Relaxed structures from a DFT study of B on Si's site at the 90° Shockley partial in Si (Fd-3m)

They can include metastable forms and reference structures, such as a clean host or a free molecule. Learned potentials proposed many of the starting structures, and made any amorphous part.

The defect in the dipole's cell (BSi575, charge +1), relaxed in r2SCAN:
576
Lattice="18.8433 -18.9121 -0.0004 21.0148 18.9121 -0.0003 0 0 15.3992" pbc="T T T"
Si 23.084 -12.992 0.049
Si 18.672 -12.203 0.045
Si 25.258 -12.155 0.039
Si 11.931 -9.851 0.037
Si 18.641 -9.84 0
Si 14.169 -9.05 0.003
Si 26.258 9.055 0.002
Si 28.497 9.855 0.036
Si 15.16 12.173 0.033
Si 21.753 12.212 0.044
Si 17.335 13.005 0.045
Si 21.007 -16.154 0.11
Si 16.554 -15.352 0.098
Si 16.454 -12.99 0.053
Si 7.477 -6.658 0.057
Si 9.708 -5.79 0.052
Si 9.697 -3.374 0.072
Si 31.775 -2.895 0.125
Si 5.067 -2.752 0.116
Si 35.354 2.755 0.113
Si 8.65 2.897 0.133
Si 30.73 3.373 0.073
Si 4.344 3.566 0.108
Si 30.719 5.79 0.051
Si 32.949 6.661 0.055
Si 23.97 12.995 0.053
Si 17.208 15.359 0.117
Si 23.866 15.356 0.1
Si 19.397 16.158 0.113
Si 37.938 -0.393 0.201
Si 2.481 0.399 0.202
Si 4.738 -0.396 0.268
Si 35.681 0.399 0.267
Si 31.333 -0.619 0.536
Si 9.091 0.619 0.537
Si 11.361 0.628 1.424
Si 29.072 -0.701 1.463
Si 15.746 -0.394 1.688
Si 22.422 -0.384 1.748
Si 18.009 0.395 1.748
Si 24.684 0.402 1.687
Si 26.515 -3.573 1.826
Si 13.152 -3.474 1.825
Si 19.909 -3.538 1.823
Si 15.452 -2.741 1.817
Si 22.145 -2.735 1.812
Si 18.288 2.746 1.811
Si 24.979 2.748 1.816
Si 11.777 2.911 1.782
Si 20.524 3.549 1.821
Si 27.279 3.479 1.824
Si 13.99 3.602 1.797
Si 14.05 5.943 1.839
Si 15.294 -9.839 1.932
Si 21.952 -9.841 1.92
Si 28.521 -9.787 1.865
Si 17.526 -9.056 1.919
Si 24.149 -9.03 1.908
Si 17.562 -6.69 1.875
Si 24.177 -6.686 1.866
Si 30.701 -6.725 1.906
Si 13.087 -5.855 1.881
Si 19.795 -5.9 1.864
Si 26.381 -5.909 1.851
Si 20.634 5.911 1.864
Si 27.342 5.859 1.879
Si 16.258 6.708 1.86
Si 22.867 6.699 1.873
Si 9.688 6.809 1.859
Si 16.277 9.054 1.904
Si 22.901 9.064 1.918
Si 25.133 9.844 1.932
Si 11.891 9.862 1.879
Si 18.476 9.855 1.915
Si 17.692 -16.144 2.031
Si 19.894 -15.352 2.026
Si 13.089 -13.02 1.986
Si 19.786 -12.993 1.977
Si 15.316 -12.212 1.972
Si 21.987 -12.198 1.967
Si 10.816 -9.027 1.963
Si 10.829 -6.622 1.965
Si 32.904 -5.973 1.955
Si 6.321 -5.89 1.987
Si 6.245 -3.517 2.028
Si 28.777 -3.001 2.014
Si 8.467 -2.651 2.034
Si 31.957 2.646 2.034
Si 5.441 2.767 2.044
Si 34.176 3.519 2.024
Si 7.571 3.663 2.045
Si 7.51 5.996 1.971
Si 29.598 6.627 1.962
Si 29.612 9.032 1.962
Si 18.435 12.213 1.964
Si 25.109 12.216 1.973
Si 20.637 13.002 1.974
Si 20.523 15.36 2.025
Si 22.727 16.149 2.033
Si 32.799 -3.648 2.07
Si 34.941 -2.761 2.055
Si 1.408 -0.401 2.121
Si 39.014 0.407 2.119
Si 34.61 -0.41 2.215
Si 5.806 0.419 2.216
Si 8.087 -0.314 2.397
Si 32.33 0.308 2.401
Si 12.376 -0.305 3.418
Si 28.06 0.309 3.416
Si 25.764 -0.4 3.585
Si 14.669 0.408 3.588
B 29.648 -3.736 3.742
Si 16.557 -3.537 3.749
Si 23.215 -3.525 3.74
Si 18.819 -2.751 3.745
Si 25.439 -2.747 3.712
Si 12.027 -2.648 3.742
Si 19.087 -0.398 3.68
Si 21.343 0.408 3.678
Si 28.399 2.65 3.74
Si 14.998 2.753 3.715
Si 21.614 2.761 3.743
Si 17.221 3.54 3.738
Si 23.875 3.546 3.745
Si 10.775 3.76 3.732
Si 18.639 -9.841 3.85
Si 25.248 -9.799 3.836
Si 20.855 -9.048 3.838
Si 27.447 -9.001 3.787
Si 14.2 -6.668 3.811
Si 20.889 -6.687 3.795
Si 27.488 -6.673 3.768
Si 16.454 -5.902 3.795
Si 23.103 -5.884 3.782
Si 29.647 -5.757 3.764
Si 17.324 5.899 3.781
Si 23.975 5.91 3.794
Si 10.779 6.066 3.772
Si 19.539 6.699 3.792
Si 26.23 6.673 3.809
Si 12.996 6.752 3.767
Si 12.993 9.074 3.787
Si 19.571 9.061 3.836
Si 15.194 9.845 3.83
Si 21.787 9.849 3.848
Si 16.555 -15.352 3.948
Si 16.454 -12.99 3.903
Si 23.091 -12.983 3.899
Si 18.671 -12.204 3.894
Si 25.266 -12.14 3.887
Si 11.931 -9.851 3.887
Si 14.169 -9.05 3.853
Si 7.478 -6.658 3.907
Si 9.708 -5.79 3.902
Si 9.697 -3.374 3.923
Si 31.522 -2.991 3.941
Si 30.726 3.379 3.916
Si 30.719 5.793 3.898
Si 32.948 6.663 3.905
Si 26.258 9.055 3.853
Si 28.497 9.855 3.887
Si 15.153 12.18 3.88
Si 21.753 12.212 3.893
Si 17.333 13.004 3.893
Si 23.971 12.995 3.903
Si 23.866 15.357 3.95
Si 21.01 -16.15 3.959
Si 5.067 -2.752 3.966
Si 37.939 -0.393 4.049
Si 35.355 2.755 3.961
Si 8.65 2.896 3.982
Si 4.348 3.571 3.958
Si 17.223 15.359 3.952
Si 19.408 16.16 3.957
Si 4.739 -0.395 4.117
Si 2.482 0.401 4.052
Si 35.682 0.4 4.115
Si 31.314 -0.663 4.366
Si 9.091 0.618 4.387
Si 29.058 -0.664 5.256
Si 11.362 0.628 5.274
Si 28.753 -2.998 5.405
Si 15.746 -0.394 5.538
Si 24.685 0.402 5.532
Si 26.5 -3.581 5.622
Si 22.423 -0.384 5.598
Si 18.009 0.395 5.598
Si 11.777 2.911 5.631
Si 13.99 3.602 5.647
Si 28.522 -9.786 5.707
Si 17.562 -6.69 5.725
Si 24.173 -6.689 5.711
Si 30.703 -6.726 5.65
Si 13.087 -5.856 5.731
Si 19.795 -5.9 5.714
Si 26.376 -5.915 5.674
Si 13.152 -3.474 5.675
Si 19.909 -3.538 5.675
Si 15.452 -2.741 5.668
Si 22.146 -2.736 5.66
Si 18.288 2.746 5.66
Si 24.978 2.748 5.665
Si 20.524 3.549 5.67
Si 27.279 3.479 5.671
Si 14.05 5.943 5.688
Si 20.634 5.911 5.714
Si 27.342 5.859 5.731
Si 16.258 6.708 5.709
Si 22.867 6.699 5.723
Si 9.688 6.809 5.706
Si 11.893 9.861 5.69
Si 13.088 -13.022 5.835
Si 19.786 -12.994 5.825
Si 15.315 -12.213 5.821
Si 21.986 -12.199 5.816
Si 15.294 -9.84 5.782
Si 21.951 -9.842 5.767
Si 17.526 -9.056 5.769
Si 10.816 -9.027 5.813
Si 24.147 -9.033 5.753
Si 10.829 -6.623 5.815
Si 32.899 -5.965 5.809
Si 6.321 -5.89 5.837
Si 32.782 -3.633 5.822
Si 7.51 5.996 5.819
Si 29.599 6.627 5.811
Si 29.612 9.031 5.813
Si 16.277 9.054 5.75
Si 22.901 9.064 5.768
Si 25.133 9.844 5.782
Si 18.476 9.856 5.764
Si 18.434 12.213 5.811
Si 25.109 12.216 5.823
Si 20.637 13.002 5.823
Si 17.692 -16.144 5.881
Si 19.894 -15.353 5.876
Si 6.245 -3.517 5.878
Si 34.933 -2.761 5.864
Si 8.468 -2.651 5.885
Si 31.953 2.64 5.871
Si 5.441 2.767 5.894
Si 34.173 3.516 5.871
Si 7.571 3.663 5.893
Si 20.523 15.36 5.873
Si 22.727 16.149 5.883
Si 1.408 -0.401 5.97
Si 39.014 0.406 5.968
Si 34.604 -0.412 6.057
Si 5.807 0.419 6.066
Si 8.087 -0.314 6.247
Si 32.316 0.296 6.219
Si 12.376 -0.305 7.269
Si 28.057 0.286 7.251
Si 25.762 -0.398 7.433
Si 14.67 0.407 7.439
Si 29.626 -3.73 7.502
Si 25.468 -2.744 7.539
Si 19.088 -0.398 7.53
Si 21.344 0.407 7.528
Si 27.426 -9.037 7.634
Si 20.891 -6.686 7.644
Si 27.431 -6.717 7.609
Si 29.654 -6.033 7.603
Si 16.454 -5.902 7.645
Si 23.107 -5.883 7.629
Si 16.557 -3.537 7.6
Si 23.235 -3.526 7.579
Si 18.819 -2.751 7.595
Si 12.028 -2.648 7.593
Si 28.402 2.634 7.581
Si 14.998 2.753 7.565
Si 21.614 2.761 7.593
Si 17.221 3.54 7.588
Si 23.875 3.546 7.595
Si 10.775 3.762 7.581
Si 17.324 5.899 7.631
Si 23.975 5.91 7.644
Si 10.778 6.068 7.62
Si 19.54 6.699 7.642
Si 12.993 6.763 7.609
Si 12.988 9.089 7.621
Si 23.084 -12.992 7.748
Si 18.671 -12.204 7.744
Si 25.258 -12.155 7.737
Si 11.93 -9.852 7.736
Si 18.64 -9.84 7.699
Si 25.229 -9.82 7.685
Si 14.169 -9.05 7.703
Si 20.856 -9.048 7.686
Si 14.2 -6.668 7.661
Si 30.719 5.789 7.747
Si 26.23 6.673 7.659
Si 19.571 9.061 7.685
Si 26.258 9.055 7.703
Si 15.193 9.844 7.677
Si 21.787 9.849 7.698
Si 28.497 9.855 7.737
Si 15.156 12.178 7.723
Si 21.753 12.212 7.742
Si 17.333 13.006 7.74
Si 21.007 -16.154 7.809
Si 16.553 -15.353 7.797
Si 16.453 -12.99 7.752
Si 7.478 -6.658 7.757
Si 9.708 -5.79 7.752
Si 9.698 -3.374 7.773
Si 31.762 -2.895 7.803
Si 5.067 -2.752 7.816
Si 35.352 2.755 7.808
Si 8.65 2.897 7.831
Si 30.728 3.371 7.761
Si 4.344 3.565 7.808
Si 32.948 6.661 7.754
Si 23.971 12.994 7.753
Si 17.203 15.36 7.783
Si 23.866 15.356 7.799
Si 19.394 16.158 7.798
Si 37.935 -0.394 7.897
Si 2.481 0.399 7.901
Si 4.738 -0.396 7.967
Si 35.677 0.398 7.959
Si 31.33 -0.617 8.225
Si 9.091 0.619 8.236
Si 29.063 -0.623 9.121
Si 11.362 0.629 9.123
Si 28.656 -2.907 9.446
Si 15.747 -0.393 9.389
Si 22.424 -0.385 9.447
Si 18.01 0.394 9.449
Si 24.686 0.402 9.382
Si 30.73 -6.775 9.548
Si 26.377 -5.92 9.532
Si 26.44 -3.582 9.494
Si 13.153 -3.474 9.526
Si 19.917 -3.538 9.52
Si 15.454 -2.74 9.519
Si 22.158 -2.737 9.502
Si 18.289 2.746 9.511
Si 24.98 2.747 9.514
Si 11.777 2.912 9.481
Si 20.525 3.548 9.521
Si 27.283 3.47 9.516
Si 13.989 3.606 9.494
Si 14.048 5.948 9.532
Si 15.295 -9.839 9.632
Si 21.948 -9.843 9.618
Si 28.518 -9.792 9.559
Si 17.527 -9.055 9.619
Si 24.145 -9.036 9.604
Si 17.564 -6.689 9.575
Si 24.17 -6.69 9.562
Si 13.087 -5.856 9.581
Si 19.797 -5.9 9.563
Si 20.634 5.91 9.564
Si 27.343 5.853 9.578
Si 16.257 6.708 9.558
Si 22.867 6.698 9.574
Si 9.687 6.804 9.557
Si 16.276 9.053 9.598
Si 22.9 9.063 9.619
Si 11.902 9.822 9.556
Si 25.133 9.843 9.633
Si 18.474 9.856 9.613
Si 17.69 -16.145 9.73
Si 19.892 -15.354 9.725
Si 13.09 -13.019 9.685
Si 19.784 -12.995 9.675
Si 15.317 -12.211 9.671
Si 21.985 -12.2 9.666
Si 10.816 -9.028 9.663
Si 10.83 -6.623 9.665
Si 32.914 -5.977 9.658
Si 6.321 -5.89 9.688
Si 32.839 -3.646 9.723
Si 6.244 -3.517 9.728
Si 34.973 -2.758 9.732
Si 8.466 -2.651 9.735
Si 31.955 2.654 9.727
Si 5.44 2.765 9.743
Si 34.177 3.52 9.721
Si 7.57 3.66 9.744
Si 7.508 5.992 9.669
Si 29.599 6.624 9.66
Si 29.612 9.029 9.662
Si 18.434 12.214 9.659
Si 25.108 12.215 9.673
Si 20.636 13.002 9.672
Si 20.516 15.36 9.717
Si 22.722 16.148 9.729
Si 1.406 -0.402 9.818
Si 39.012 0.405 9.816
Si 34.613 -0.411 9.911
Si 5.806 0.418 9.916
Si 8.087 -0.314 10.096
Si 32.331 0.317 10.087
Si 12.375 -0.304 11.118
Si 28.056 0.306 11.121
Si 25.76 -0.395 11.286
Si 14.668 0.412 11.288
Si 29.641 -3.74 11.432
Si 16.564 -3.537 11.449
Si 23.215 -3.526 11.441
Si 18.829 -2.752 11.445
Si 25.437 -2.738 11.414
Si 12.027 -2.647 11.442
Si 19.091 -0.398 11.38
Si 21.347 0.405 11.379
Si 28.402 2.648 11.441
Si 14.995 2.759 11.415
Si 21.616 2.759 11.443
Si 17.22 3.541 11.437
Si 23.878 3.544 11.446
Si 10.774 3.76 11.431
Si 18.64 -9.841 11.549
Si 25.227 -9.822 11.536
Si 20.855 -9.048 11.537
Si 27.424 -9.042 11.487
Si 14.201 -6.668 11.51
Si 20.891 -6.687 11.495
Si 27.425 -6.722 11.468
Si 29.646 -6.043 11.465
Si 16.456 -5.902 11.495
Si 23.106 -5.884 11.482
Si 17.323 5.899 11.48
Si 23.976 5.908 11.494
Si 10.778 6.066 11.472
Si 12.997 6.748 11.466
Si 19.538 6.7 11.491
Si 26.233 6.665 11.51
Si 12.996 9.068 11.487
Si 19.569 9.062 11.535
Si 15.196 9.838 11.529
Si 21.786 9.85 11.547
Si 16.554 -15.352 11.647
Si 16.454 -12.99 11.602
Si 23.083 -12.993 11.598
Si 18.671 -12.204 11.594
Si 25.257 -12.157 11.587
Si 11.931 -9.851 11.586
Si 14.17 -9.049 11.553
Si 7.477 -6.659 11.607
Si 9.708 -5.791 11.601
Si 9.697 -3.374 11.622
Si 30.729 3.377 11.617
Si 30.719 5.793 11.599
Si 32.949 6.662 11.604
Si 26.26 9.049 11.553
Si 28.497 9.853 11.586
Si 15.163 12.172 11.578
Si 21.751 12.213 11.592
Si 17.339 13.004 11.592
Si 23.969 12.995 11.603
Si 23.86 15.356 11.649
Si 21.006 -16.155 11.659
Si 31.771 -2.885 11.667
Si 5.063 -2.753 11.665
Si 37.94 -0.394 11.748
Si 35.354 2.756 11.66
Si 8.649 2.896 11.681
Si 4.343 3.564 11.658
Si 17.227 15.358 11.65
Si 19.41 16.159 11.656
Si 4.737 -0.396 11.817
Si 2.479 0.398 11.751
Si 35.683 0.4 11.813
Si 31.333 -0.609 12.082
Si 9.091 0.618 12.087
Si 29.064 -0.625 12.983
Si 11.362 0.629 12.974
Si 15.746 -0.393 13.236
Si 24.689 0.401 13.24
Si 22.426 -0.385 13.3
Si 18.009 0.395 13.297
Si 11.777 2.912 13.332
Si 13.989 3.607 13.35
Si 28.519 -9.791 13.413
Si 30.731 -6.776 13.407
Si 17.564 -6.689 13.425
Si 24.171 -6.689 13.415
Si 13.087 -5.856 13.43
Si 19.798 -5.899 13.415
Si 26.378 -5.919 13.392
Si 26.441 -3.58 13.353
Si 13.153 -3.474 13.374
Si 19.919 -3.538 13.378
Si 28.658 -2.905 13.364
Si 15.454 -2.74 13.365
Si 22.16 -2.737 13.371
Si 18.288 2.746 13.359
Si 24.981 2.746 13.367
Si 20.525 3.549 13.369
Si 27.285 3.464 13.381
Si 27.345 5.849 13.434
Si 14.048 5.949 13.394
Si 20.633 5.911 13.413
Si 16.257 6.706 13.41
Si 22.867 6.698 13.422
Si 9.687 6.805 13.408
Si 11.902 9.821 13.411
Si 13.09 -13.019 13.535
Si 19.785 -12.995 13.526
Si 15.317 -12.211 13.522
Si 21.985 -12.2 13.517
Si 15.296 -9.839 13.482
Si 21.949 -9.843 13.469
Si 17.528 -9.055 13.469
Si 10.816 -9.028 13.512
Si 24.146 -9.035 13.456
Si 10.829 -6.623 13.514
Si 32.916 -5.979 13.508
Si 6.32 -5.89 13.537
Si 7.508 5.993 13.52
Si 29.599 6.624 13.513
Si 29.612 9.03 13.512
Si 16.277 9.051 13.453
Si 22.9 9.064 13.467
Si 25.133 9.843 13.48
Si 18.475 9.856 13.465
Si 18.435 12.214 13.514
Si 25.108 12.216 13.521
Si 20.637 13.002 13.524
Si 17.691 -16.144 13.581
Si 19.893 -15.353 13.576
Si 32.843 -3.649 13.582
Si 6.243 -3.517 13.576
Si 34.975 -2.758 13.588
Si 8.466 -2.651 13.584
Si 31.957 2.653 13.581
Si 5.44 2.766 13.593
Si 34.178 3.52 13.573
Si 7.57 3.661 13.594
Si 20.517 15.36 13.578
Si 22.723 16.148 13.584
Si 1.406 -0.402 13.67
Si 39.013 0.406 13.668
Si 34.614 -0.41 13.762
Si 5.806 0.418 13.765
Si 8.086 -0.314 13.946
Si 32.333 0.316 13.946
Si 12.376 -0.305 14.968
Si 28.071 0.273 15.003
Si 25.767 -0.399 15.141
Si 14.669 0.408 15.137
Si 19.087 -0.398 15.229
Si 21.343 0.408 15.228
Si 27.426 -9.036 15.339
Si 20.893 -6.685 15.346
Si 27.432 -6.716 15.327
Si 29.655 -6.035 15.326
Si 16.454 -5.902 15.344
Si 23.109 -5.883 15.336
Si 16.557 -3.537 15.298
Si 23.239 -3.525 15.304
Si 18.819 -2.751 15.294
Si 25.472 -2.743 15.291
Si 12.028 -2.648 15.291
Si 28.407 2.627 15.303
Si 14.998 2.753 15.265
Si 21.614 2.761 15.292
Si 17.221 3.54 15.287
Si 23.875 3.546 15.295
Si 10.775 3.762 15.282
Si 17.324 5.899 15.331
Si 23.975 5.91 15.344
Si 10.778 6.068 15.323
Si 19.539 6.699 15.341
Si 12.993 6.764 15.324
Si 25.23 -9.82 15.387
Si 20.857 -9.047 15.389
Si 14.2 -6.668 15.36
Si 29.63 -3.732 15.361
Si 26.23 6.673 15.358
Si 12.987 9.09 15.354
Si 19.571 9.061 15.385
Si 15.195 9.84 15.381
Si 21.787 9.849 15.397
